Relaxed structures: P43212 SiO2(100) on R-3m SnSb2Te4(0001)

1 cell of SiO2(100) on 4 of SnSb2Te4(0001), with [010] along [10-10]; the film is strained by +0.8% and −0.2% in the plane and −0.4% along its normal. The learned potential PET-MAD placed the film on the substrate, for up to three pairs of terminations. DFT then relaxed up to 6 Å on each side of the interface, with the rest of the substrate held and the rest of the film rigid, and the same atoms of each slab alone.

The interface (60 O, 16 Sb, 30 Si, 8 Sn and 32 Te atoms), relaxed in r2SCAN+rVV10:
146
Lattice="0 7.5049 0 -8.6659 0 0 0 0 57.6" pbc="T T F"
Te -6.498 1.255 6.553
Te -2.165 1.255 6.553
Te -8.664 5.007 6.553
Te -4.331 5.007 6.553
Sb -8.662 0.007 8.218
Sb -4.329 0.007 8.218
Sb -6.495 3.759 8.218
Sb -2.162 3.759 8.218
Te -4.335 2.504 10.201
Te -0.002 2.504 10.201
Te -6.501 6.256 10.201
Te -2.168 6.256 10.201
Sn -6.499 1.251 12.075
Sn -2.167 1.251 12.075
Sn -4.333 5.003 12.075
Sn 0 5.003 12.075
Te -4.333 0 13.955
Te 0 0 13.955
Te -6.499 3.752 13.955
Te -2.167 3.752 13.955
Sb -4.333 2.502 15.93
Sb 0 2.502 15.93
Sb -6.499 6.254 15.93
Sb -2.167 6.254 15.93
Te -6.499 1.251 17.588
Te -2.167 1.251 17.588
Te -4.333 5.003 17.588
Te 0 5.003 17.588
Te -4.333 0 20.664
Te 0 0 20.664
Te -6.499 3.752 20.664
Te -2.167 3.752 20.664
Sb -4.333 2.502 22.322
Sb 0 2.502 22.322
Sb -6.499 6.254 22.322
Sb -2.167 6.254 22.322
Te -6.499 1.251 24.297
Te -2.167 1.251 24.297
Te -4.333 5.003 24.297
Te 0 5.003 24.297
Sn -4.333 0 26.178
Sn 0 0 26.178
Sn -6.499 3.752 26.178
Sn -2.167 3.752 26.178
Te -0.003 2.515 28.008
Te -2.233 6.208 28.005
Te -4.321 2.577 28.126
Te -6.437 6.261 28.1
Sb -8.545 4.947 29.722
Sb -6.311 1.505 29.928
Sb -2.376 0.941 30.034
Sb -4.478 5.379 31.25
Te -1.958 3.546 31.509
Te -6.835 3.748 31.716
Te -0.111 7.406 31.676
Te -4.546 0.711 32.146
O -4.512 5.091 33.237
O -5.85 1.229 33.9
Si -1.586 2.948 33.943
Si -1.223 7.427 33.939
O -1.909 1.377 34.107
O -2.331 6.289 34.092
Si -3.479 5.187 34.448
O -0.123 3.335 34.48
O -2.722 3.772 34.716
O -0.072 7.29 35.022
Si -5.843 1.359 35.478
O -4.216 5.539 35.821
Si -7.977 3.622 35.879
O -7.501 5.158 35.897
O -6.719 2.651 35.969
O -6.437 0.032 36.232
O -4.4 1.523 36.212
Si -7.801 6.708 36.201
O -0.298 3.383 37.122
Si -3.806 5.582 37.385
Si -3.747 1.127 37.631
O -8.578 6.958 37.594
O -2.366 1.939 37.698
O -2.571 4.599 37.696
O -3.349 7.075 37.739
Si -1.632 3.327 38.007
O -5.099 5.148 38.228
O -4.674 1.464 38.916
Si -8.126 7.097 39.14
O -7.217 0.892 39.417
O -7.315 5.76 39.511
O -6.405 3.34 39.587
O -1.22 3.312 39.555
Si -5.971 4.884 39.551
Si -5.961 1.812 39.813
O -0.8 7.16 40.021
O -5.148 5.278 40.877
Si -1.641 3.09 41.089
Si -1.637 0.008 41.347
O -5.539 1.571 41.343
O -2.057 1.559 41.346
O -2.985 6.643 41.364
O -2.919 3.993 41.464
Si -3.801 5.309 41.75
O -0.364 3.487 41.983
O -0.764 7.196 42.663
Si -5.979 1.551 42.886
O -6.884 0.248 43.159
O -6.798 2.884 43.256
Si -8.138 3.766 43.295
O -7.702 5.31 43.324
O -4.224 5.345 43.298
Si -8.143 6.838 43.555
O -4.64 1.492 43.768
O -0.295 3.383 44.623
Si -3.806 5.56 44.834
Si -3.801 1.137 45.093
O -2.448 2.001 45.108
O -8.562 7.082 45.086
O -3.387 7.089 45.096
O -2.532 4.651 45.208
Si -1.641 3.34 45.496
O -5.086 5.163 45.724
O -4.685 1.701 46.352
Si -8.032 7.276 46.588
O -7.232 1.191 46.737
O -1.168 3.276 47.027
Si -5.756 5.111 47.188
O -7.088 6.05 47.16
Si -5.919 1.92 47.354
O -0.699 7.28 47.482
O -6.297 3.563 47.682
O -4.764 5.717 48.279
Si -1.606 3.157 48.574
O -5.586 1.189 48.762
Si -1.368 0.085 48.917
O -2.858 4.04 48.922
O -1.778 1.621 48.995
O -0.22 3.699 49.343
O -2.512 6.593 49.273
Si -3.628 5.39 49.493
Si -7.386 3.839 49.767
O -0.086 7.431 50.001
O -7.036 5.34 50.171
Si -7.31 6.914 50.337
Si -5.323 1.57 50.381
O -6.585 2.72 50.515
O -4.247 5.291 50.886
O -3.947 1.864 50.995
O -6.223 0.272 51.066

The strained slab of P43212 SiO2(100) alone (60 O and 30 Si atoms), relaxed in r2SCAN+rVV10:
90
Lattice="0 7.5049 0 -8.6659 0 0 0 0 30.72" pbc="T T F"
O -3.604 4.093 6.571
O -5.395 1.604 6.908
O -5.93 5.53 7.155
O -3.383 6.647 7.209
Si -4.441 5.356 7.334
Si -2.676 3.194 7.44
O -1.208 3.686 7.688
O -2.911 1.71 7.913
Si -6.287 1.7 8.142
Si -2.716 0.136 8.22
O -7.375 2.933 8.282
O -1.176 7.433 8.489
O -7.204 0.409 8.62
Si -8.551 3.885 8.676
O -8.208 5.434 8.687
O -3.887 4.867 8.924
Si -8.382 6.973 9.069
O -5.304 1.949 9.533
O -3.551 7.389 9.865
O -0.452 3.504 10.162
Si -3.792 5.624 10.331
Si -4.124 1.51 10.46
O -2.795 2.435 10.561
O -8.584 7.071 10.674
Si -1.734 3.569 11.102
O -2.472 5.046 11.068
O -5.057 5.412 11.302
O -4.658 1.469 11.965
Si -8.11 7.101 12.189
O -7.201 0.896 12.466
O -6.389 3.344 12.636
O -1.203 3.316 12.604
Si -5.955 4.888 12.6
O -7.299 5.764 12.56
Si -5.945 1.816 12.862
O -0.784 7.164 13.069
O -5.132 5.282 13.926
Si -1.624 3.094 14.138
Si -1.621 0.013 14.396
O -5.522 1.575 14.392
O -2.041 1.563 14.395
O -2.969 6.647 14.413
O -2.903 3.997 14.513
Si -3.785 5.313 14.799
O -0.347 3.491 15.032
O -0.748 7.2 15.712
Si -5.962 1.555 15.935
O -6.868 0.253 16.208
O -6.782 2.888 16.305
Si -8.122 3.77 16.344
O -4.208 5.349 16.347
O -7.686 5.314 16.372
Si -8.127 6.842 16.604
O -4.623 1.496 16.817
O -0.279 3.387 17.672
Si -3.79 5.564 17.883
Si -3.785 1.141 18.142
O -8.546 7.086 18.135
O -3.371 7.093 18.145
O -2.432 2.005 18.157
O -2.516 4.655 18.257
Si -1.625 3.345 18.544
O -5.07 5.167 18.773
O -4.669 1.705 19.401
Si -8.015 7.28 19.637
O -7.216 1.196 19.785
O -1.151 3.28 20.076
Si -5.74 5.115 20.237
O -7.071 6.054 20.209
Si -5.903 1.924 20.403
O -0.683 7.284 20.531
O -6.281 3.567 20.731
O -4.748 5.721 21.328
Si -1.59 3.161 21.623
O -5.57 1.193 21.811
Si -1.352 0.089 21.966
O -1.761 1.625 22.044
O -2.842 4.044 21.971
O -2.496 6.597 22.321
O -0.203 3.703 22.392
Si -3.611 5.395 22.542
Si -7.37 3.843 22.816
O -0.07 7.435 23.05
O -7.019 5.344 23.22
Si -5.307 1.574 23.43
Si -7.294 6.918 23.385
O -6.569 2.724 23.564
O -4.231 5.295 23.935
O -3.931 1.868 24.044
O -6.207 0.276 24.115

The interface (60 O, 16 Sb, 30 Si, 8 Sn and 32 Te atoms), relaxed in r2SCAN+rVV10:
146
Lattice="0 7.5049 0 -8.6659 0 0 0 0 60.48" pbc="T T F"
Te -6.498 1.255 7.876
Te -2.165 1.255 7.876
Te -8.664 5.007 7.876
Te -4.331 5.007 7.876
Sb -8.662 0.007 9.541
Sb -4.329 0.007 9.541
Sb -6.495 3.759 9.541
Sb -2.162 3.759 9.541
Te -4.335 2.504 11.524
Te -0.002 2.504 11.524
Te -6.501 6.256 11.524
Te -2.168 6.256 11.524
Sn -6.499 1.251 13.398
Sn -2.167 1.251 13.398
Sn -4.333 5.003 13.398
Sn 0 5.003 13.398
Te -4.333 0 15.278
Te 0 0 15.278
Te -6.499 3.752 15.278
Te -2.167 3.752 15.278
Sb -4.333 2.502 17.253
Sb 0 2.502 17.253
Sb -6.499 6.254 17.253
Sb -2.167 6.254 17.253
Te -6.499 1.251 18.911
Te -2.167 1.251 18.911
Te -4.333 5.003 18.911
Te 0 5.003 18.911
Te -4.333 0 21.987
Te 0 0 21.987
Te -6.499 3.752 21.987
Te -2.167 3.752 21.987
Sb -4.333 2.502 23.645
Sb 0 2.502 23.645
Sb -6.499 6.254 23.645
Sb -2.167 6.254 23.645
Te -6.499 1.251 25.62
Te -2.167 1.251 25.62
Te -4.333 5.003 25.62
Te 0 5.003 25.62
Sn -4.333 0 27.501
Sn 0 0 27.501
Sn -6.499 3.752 27.501
Sn -2.167 3.752 27.501
Te -6.503 6.271 29.325
Te -8.618 2.446 29.363
Te -2.119 6.304 29.364
Te -4.425 2.516 29.47
Sb -0.215 4.822 31.13
Sb -2.349 1.529 31.283
Sb -3.948 5.141 31.274
Sb -6.345 1.301 32.466
Te -0.267 7.303 32.797
Te -6.381 4.227 33.097
Te -3.91 7.416 33.127
Te -2.158 3.658 33.3
O -6.393 1.055 34.459
O -2.088 2.472 35.148
Si -0.485 6.751 35.231
Si -7.09 4.391 35.526
O -8.337 5.402 35.556
O -1.994 6.566 35.736
Si -7.158 1.379 35.817
O -7.607 2.93 35.905
O -8.527 0.518 35.982
O -5.963 4.903 36.529
Si -2.503 2.546 36.683
O -3.759 3.557 36.935
O -6.261 0.985 37.091
O -2.96 1.077 37.221
Si -2.589 7.032 37.196
O -3.928 6.194 37.407
Si -4.654 4.767 37.479
O -1.309 3.019 37.681
O -1.497 6.653 38.321
Si -6.797 0.915 38.618
O -7.723 2.202 38.889
O -7.623 7.068 38.917
Si -0.368 3.135 38.974
O -5.088 4.572 39.017
O -8.532 4.666 39.04
Si -0.273 6.205 39.266
O -5.475 0.914 39.511
O -1.135 2.713 40.331
Si -4.646 4.89 40.542
Si -4.642 0.468 40.801
O -3.288 1.331 40.816
O -4.227 6.42 40.804
O -0.737 6.413 40.793
O -3.373 3.981 40.916
Si -2.482 2.671 41.203
O -5.927 4.494 41.431
O -5.515 0.795 42.113
Si -0.3 6.428 42.337
O -8.057 0.223 42.614
Si -6.811 4.214 42.748
O -8.155 5.09 42.708
O -2.06 2.643 42.752
O -7.245 2.671 42.784
Si -6.802 1.143 43.01
O -1.64 6.49 43.218
O -5.989 4.609 44.074
Si -2.481 2.42 44.286
O -6.379 0.902 44.54
O -2.897 0.89 44.543
Si -2.478 6.844 44.544
O -3.826 5.973 44.561
O -3.76 3.323 44.661
Si -4.642 4.64 44.947
O -1.204 2.817 45.18
O -1.605 6.527 45.86
Si -6.819 0.882 46.083
O -7.724 7.084 46.356
O -7.638 2.215 46.453
Si -0.312 3.097 46.492
O -8.542 4.64 46.521
O -5.064 4.675 46.495
Si -0.317 6.168 46.752
O -5.48 0.823 46.965
O -1.164 2.778 47.82
Si -4.74 4.816 48.058
O -3.213 1.218 48.166
Si -4.645 0.465 48.289
O -0.724 6.451 48.291
O -4.378 6.36 48.43
O -3.486 3.887 48.507
Si -2.511 2.587 48.67
O -6.05 4.348 48.887
O -5.372 1.027 49.584
Si -0.157 6.485 49.794
O -7.823 0.179 50.049
O -2.079 2.432 50.211
Si -6.926 4.137 50.236
O -8.27 5.013 50.161
O -7.138 2.619 50.615
Si -6.565 1.051 50.738
O -1.537 6.691 50.721
O -6.019 4.948 51.41
Si -2.644 7.216 51.671
Si -2.299 2.718 51.8
O -3.886 3.385 51.793
Si -4.523 4.795 51.789
O -6.041 0.535 52.095
O -3.692 6.108 52.138
O -2.691 1.117 52.32
O -1.363 3.559 52.651

The strained slab of P43212 SiO2(100) alone (60 O and 30 Si atoms), relaxed in r2SCAN+rVV10:
90
Lattice="0 7.5049 0 -8.6659 0 0 0 0 32" pbc="T T F"
O -7.962 0.353 7.025
O -1.872 2.281 7.58
O -7.665 2.927 7.952
O -1.98 6.742 8.025
Si -0.416 7.046 7.955
O -8.412 5.53 8.116
Si -7.636 1.34 8.318
Si -7.428 4.385 8.47
Si -2.413 2.477 9.007
O -6.021 4.741 8.998
O -0.165 0.619 9.184
O -6.376 1.061 9.313
O -3.693 3.518 9.267
Si -2.62 7.053 9.53
O -3.971 6.181 9.588
O -2.939 1.091 9.777
Si -4.571 4.711 9.809
O -1.247 3.11 10.029
O -1.585 6.45 10.656
Si -6.792 0.919 10.912
O -7.656 2.252 11.23
Si -0.333 3.153 11.329
O -5.032 4.581 11.342
O -7.633 7.088 11.276
O -8.423 4.679 11.359
Si -0.287 6.202 11.585
O -5.455 0.878 11.794
O -1.124 2.72 12.655
Si -4.635 4.897 12.866
Si -4.63 0.474 13.126
O -3.277 1.338 13.14
O -4.216 6.426 13.128
O -0.726 6.419 13.118
O -3.361 3.988 13.24
Si -2.471 2.678 13.528
O -5.915 4.5 13.756
O -5.503 0.802 14.438
Si -0.289 6.434 14.662
O -8.046 0.229 14.939
O -8.144 5.097 15.033
O -2.049 2.649 15.076
O -7.234 2.677 15.108
Si -6.8 4.221 15.073
Si -6.791 1.149 15.334
O -1.629 6.497 15.542
O -5.978 4.615 16.398
Si -2.47 2.427 16.611
O -6.368 0.908 16.865
O -2.886 0.896 16.868
O -3.814 5.98 16.886
Si -2.466 6.85 16.869
O -3.748 3.33 16.986
Si -4.631 4.646 17.271
O -1.193 2.824 17.505
O -1.594 6.533 18.184
Si -6.808 0.889 18.407
O -7.713 7.09 18.681
O -7.627 2.221 18.777
Si -0.301 3.103 18.817
O -8.531 4.647 18.845
O -5.053 4.682 18.82
Si -0.306 6.175 19.077
O -5.469 0.83 19.29
O -1.153 2.785 20.145
Si -4.729 4.823 20.383
O -3.202 1.224 20.49
Si -4.633 0.471 20.614
O -0.712 6.457 20.616
O -3.475 3.893 20.831
O -4.367 6.366 20.755
Si -2.5 2.594 20.995
O -6.038 4.355 21.212
O -5.361 1.033 21.909
Si -0.146 6.492 22.119
O -7.811 0.186 22.374
O -2.068 2.438 22.536
O -8.259 5.02 22.485
Si -6.915 4.144 22.561
O -7.127 2.625 22.94
O -1.526 6.697 23.046
Si -6.554 1.057 23.063
O -6.008 4.955 23.735
Si -2.632 7.223 23.995
Si -2.288 2.725 24.125
O -3.875 3.391 24.117
Si -4.512 4.802 24.114
O -6.029 0.542 24.419
O -3.68 6.115 24.462
O -2.68 1.124 24.645
O -1.352 3.565 24.975

The interface (60 O, 16 Sb, 30 Si, 8 Sn and 32 Te atoms), relaxed in r2SCAN+rVV10:
146
Lattice="0 7.5049 0 -8.6659 0 0 0 0 60.48" pbc="T T F"
Te -6.498 1.255 6.982
Te -2.165 1.255 6.982
Te -8.664 5.007 6.982
Te -4.331 5.007 6.982
Sb -8.662 0.007 8.648
Sb -4.329 0.007 8.648
Sb -6.495 3.759 8.648
Sb -2.162 3.759 8.648
Te -4.335 2.504 10.631
Te -0.002 2.504 10.631
Te -6.501 6.256 10.631
Te -2.168 6.256 10.631
Sn -6.499 1.251 12.504
Sn -2.167 1.251 12.504
Sn -4.333 5.003 12.504
Sn 0 5.003 12.504
Te -4.333 0 14.385
Te 0 0 14.385
Te -6.499 3.752 14.385
Te -2.167 3.752 14.385
Sb -4.333 2.502 16.36
Sb 0 2.502 16.36
Sb -6.499 6.254 16.36
Sb -2.167 6.254 16.36
Te -6.499 1.251 18.017
Te -2.167 1.251 18.017
Te -4.333 5.003 18.017
Te 0 5.003 18.017
Te -4.333 0 21.094
Te 0 0 21.094
Te -6.499 3.752 21.094
Te -2.167 3.752 21.094
Sb -4.333 2.502 22.752
Sb 0 2.502 22.752
Sb -6.499 6.254 22.752
Sb -2.167 6.254 22.752
Te -6.499 1.251 24.727
Te -2.167 1.251 24.727
Te -4.333 5.003 24.727
Te 0 5.003 24.727
Sn -4.333 0 26.607
Sn 0 0 26.607
Sn -6.499 3.752 26.607
Sn -2.167 3.752 26.607
Te -8.653 2.457 28.357
Te -4.35 2.532 28.464
Te -6.519 6.308 28.54
Te -2.142 6.251 28.562
Sb -6.582 1.096 30.387
Sb -2.304 1.2 30.468
Sb -0.099 4.977 30.552
Sb -4.229 5.223 30.749
Te -0.117 7.426 32.004
Te -2.211 3.86 32.224
Te -4.432 0.161 32.321
Te -6.365 3.848 32.295
O -0.179 2.275 32.995
O -6.027 0.73 33.921
Si -0.194 2.217 34.574
Si -6.814 4.448 34.781
O -7.281 5.975 34.769
Si -6.904 0.051 35.036
O -8.34 0.817 35.233
O -1.703 2.383 35.19
O -7.994 3.458 35.227
O -5.569 4.251 35.787
Si -2.2 6.167 36.183
O -2.769 0.166 36.274
O -6.209 0.07 36.511
Si -2.423 1.741 36.471
O -3.828 2.497 36.673
O -3.282 5.107 36.729
Si -4.43 3.972 36.88
O -0.861 6.029 37.069
O -1.502 1.938 37.791
Si -6.672 0.202 38.028
O -7.594 1.507 38.3
O -8.52 3.967 38.371
O -4.968 4.048 38.405
Si -0.125 5.551 38.431
O -7.407 6.357 38.545
Si -0.215 2.414 38.629
O -5.32 0.337 38.879
O -1.003 5.96 39.725
Si -4.514 3.783 39.936
Si -4.51 0.701 40.195
O -4.096 2.254 40.198
O -0.605 2.261 40.188
O -3.157 7.342 40.21
O -3.241 4.692 40.31
Si -2.35 6.003 40.598
O -5.795 4.18 40.826
O -5.383 0.374 41.508
Si -0.169 2.246 41.732
O -7.926 0.946 42.009
O -8.024 3.583 42.103
Si -6.68 4.459 42.143
O -1.928 6.031 42.146
O -7.114 6.003 42.178
Si -6.67 0.026 42.404
O -1.508 2.183 42.612
O -5.857 4.065 43.468
Si -2.349 6.253 43.681
O -6.247 0.267 43.935
O -2.766 0.279 43.938
Si -2.346 1.83 43.939
O -3.694 2.7 43.956
O -3.628 5.351 44.056
Si -4.51 4.034 44.341
O -1.072 5.856 44.575
O -1.473 2.147 45.254
Si -6.687 0.287 45.477
O -7.592 1.59 45.751
O -7.506 6.459 45.847
O -8.411 4.033 45.915
O -4.933 3.998 45.89
Si -0.181 5.577 45.887
Si -0.185 2.506 46.147
O -5.348 0.346 46.36
O -0.979 5.992 47.212
Si -4.503 3.848 47.432
Si -4.517 0.725 47.666
O -0.566 2.225 47.704
O -3.19 7.354 47.672
O -4.188 2.289 47.803
O -3.184 4.704 47.773
Si -2.324 6.041 48.101
O -5.755 4.372 48.309
O -5.521 0.34 48.934
Si -0.163 2.241 49.255
Si -6.864 7.335 49.535
O -8.066 0.815 49.6
O -7.86 3.457 49.59
O -1.852 6.189 49.599
Si -6.501 4.31 49.746
O -7.03 5.869 50.011
O -1.46 2.327 50.206
O -3.395 0.502 50.787
O -5.59 3.749 50.91
Si -2.736 1.912 51.055
Si -2.461 6.538 51.117
O -3.704 5.477 51.217
O -3.335 2.996 51.981
Si -4.469 4.301 52.055
O -1.354 6.866 52.186
O -5.09 4.609 53.427

The strained slab of P43212 SiO2(100) alone (60 O and 30 Si atoms), relaxed in r2SCAN+rVV10:
90
Lattice="0 7.5049 0 -8.6659 0 0 0 0 33.6" pbc="T T F"
O -7.49 3.369 7.037
O -5.314 6.822 7.41
O -7.784 0.676 7.665
Si -8.208 2.187 7.949
O -1.183 2.229 8.115
Si -6.598 7.112 8.191
Si -6.97 4.164 8.402
O -7.452 5.685 8.583
O -5.408 3.992 8.825
O -7.719 2.991 9.331
O -2.802 0.573 9.354
Si -2.02 2.027 9.463
O -6.348 0.332 9.674
O -3.107 3.17 9.717
Si -2.564 6.611 9.806
Si -4.365 4.128 10.002
O -3.778 5.67 9.984
O -1.161 6.103 10.29
O -1.149 1.857 10.815
Si -6.663 0.335 11.207
O -4.933 3.962 11.507
O -8.552 4.092 11.58
Si -0.194 5.653 11.573
O -7.538 6.529 11.608
O -7.359 1.68 11.791
Si -0.07 2.507 11.833
O -5.264 0.245 12.003
O -1.05 5.996 12.875
Si -4.561 3.819 13.086
Si -4.556 0.736 13.345
O -4.142 2.289 13.348
O -0.652 2.296 13.338
O -3.203 7.377 13.36
O -3.287 4.728 13.46
Si -2.397 6.038 13.747
O -5.842 4.215 13.975
O -5.43 0.409 14.657
Si -0.215 2.281 14.881
O -7.972 0.982 15.159
O -8.07 3.619 15.252
Si -6.726 4.495 15.292
O -7.16 6.038 15.328
O -1.975 6.066 15.296
Si -6.717 0.062 15.554
O -1.555 2.219 15.762
O -5.904 4.1 16.618
Si -2.396 6.289 16.831
O -6.294 0.303 17.084
O -2.812 0.315 17.087
Si -2.392 1.865 17.088
O -3.741 2.736 17.105
O -3.675 5.386 17.205
Si -4.557 4.069 17.491
O -1.119 5.892 17.724
O -1.52 2.182 18.404
Si -6.734 0.322 18.627
O -7.639 1.625 18.9
O -4.979 4.034 19.039
Si -0.227 5.612 19.037
O -7.553 6.494 18.997
O -8.457 4.069 19.065
Si -0.232 2.541 19.297
O -5.395 0.381 19.509
O -1.026 6.028 20.361
Si -4.55 3.883 20.582
Si -4.564 0.76 20.815
O -3.237 7.389 20.821
O -0.612 2.26 20.854
O -3.231 4.739 20.922
O -4.234 2.324 20.953
Si -2.371 6.077 21.251
O -5.802 4.407 21.459
O -5.568 0.375 22.084
Si -0.209 2.277 22.404
O -8.112 0.851 22.75
O -7.906 3.492 22.74
O -1.899 6.224 22.749
Si -6.911 7.37 22.685
Si -6.548 4.345 22.895
O -7.077 5.904 23.16
O -1.507 2.363 23.356
O -3.441 0.537 23.937
O -5.636 3.785 24.06
Si -2.783 1.948 24.204
Si -2.508 6.574 24.266
O -3.75 5.512 24.367
O -3.382 3.032 25.131
Si -4.516 4.336 25.205
O -1.401 6.901 25.335
O -5.137 4.645 26.577
